Relaxed point defects in SrLaPt2 (Amm2)

Each is one defect in a periodic cell, named by the atoms that it adds and removes. Nearby atoms may have rearranged, and its site needn't be the most stable one. Unless it was free, the lattice is the bulk crystal's, which may come from another functional.

One interstitial H atom (HLa8Pt16Sr8), relaxed in r2SCAN with the lattice free:
33
Lattice="9.0034 0 -0.0059 -4.5017 8.1084 0.003 4.4942 0 11.3431" pbc="T T T"
Sr 0.002 0.019 0.015
Sr 4.497 0.024 0.014
Sr -0.004 4.074 0.017
Sr 4.504 4.079 0.012
Pt 6.755 2.047 0.703
Pt 2.253 2.051 0.706
Pt -2.252 6.103 0.722
Pt 2.177 6.103 0.836
Pt 0.003 2.049 2.567
Pt 4.504 2.049 2.564
Pt 0.032 6.103 2.573
Pt 4.52 6.103 2.602
La 2.252 0.008 3.128
La 6.754 4.09 3.125
La 6.738 0.037 3.162
La 2.236 4.061 3.164
Sr 8.998 2.045 5.678
Sr 4.496 2.053 5.681
Sr 0.006 6.103 5.667
Sr 4.48 6.103 5.668
Pt 11.25 0.037 6.329
Pt 6.748 4.061 6.331
Pt 6.748 0.027 6.362
Pt 2.246 4.071 6.365
Pt 4.5 0.045 8.222
Pt 8.982 0.029 8.238
Pt 4.48 4.069 8.241
Pt 9.001 4.053 8.219
La 6.725 6.103 8.613
La 11.251 2.039 8.776
La 6.75 2.06 8.779
La 2.232 6.103 8.779
H 7.641 6.103 10.825
